Relaxed structures: Fm-3m BaS(100) on Fm-3m RbCl(100)

1 cell of BaS(100) on 1 of RbCl(100), with [01-1] along [011]; the film is strained by +2.6% and +2.6% in the plane and −0.7% along its normal. The learned potential PET-MAD placed the film on the substrate, for up to three pairs of terminations. DFT then relaxed up to 6 Å on each side of the interface, with the rest of the substrate held and the rest of the film rigid, and the same atoms of each slab alone.

The interface (6 Ba, 6 Cl, 6 Rb and 6 S atoms), relaxed in r2SCAN+rVV10:
24
Lattice="4.634 0 0 0 4.634 0 0 0 50.4" pbc="T T F"
Cl 4.629 0.005 7.466
Rb 2.314 2.321 7.469
Rb 0.008 0.008 10.726
Cl 2.32 2.325 10.716
Cl 0 0 14.011
Rb 2.317 2.317 14.011
Rb 0 0 17.288
Cl 2.317 2.317 17.288
Cl 4.627 0.024 20.564
Rb 2.309 2.341 20.574
Rb 4.629 0.05 23.851
Cl 2.312 2.367 23.896
S 4.625 0.061 27.135
Ba 2.307 2.377 27.126
Ba 4.624 0.063 30.274
S 2.307 2.38 30.271
S 4.623 0.063 33.45
Ba 2.306 2.38 33.45
Ba 4.623 0.063 36.621
S 2.306 2.38 36.621
S 4.622 0.068 39.809
Ba 2.311 2.385 39.805
Ba 4.625 0.063 42.902
S 2.306 2.381 42.91

The strained slab of Fm-3m BaS(100) alone (6 Ba and 6 S atoms), relaxed in r2SCAN+rVV10:
12
Lattice="4.634 0 0 0 4.634 0 0 0 28.8" pbc="T T F"
S 4.62 0.072 6.524
Ba 2.305 2.386 6.527
Ba 4.62 0.071 9.629
S 2.301 2.392 9.625
S 4.62 0.07 12.815
Ba 2.303 2.387 12.815
Ba 4.62 0.07 15.986
S 2.303 2.387 15.986
S 4.618 0.074 19.175
Ba 2.307 2.391 19.17
Ba 4.622 0.069 22.267
S 2.303 2.388 22.276
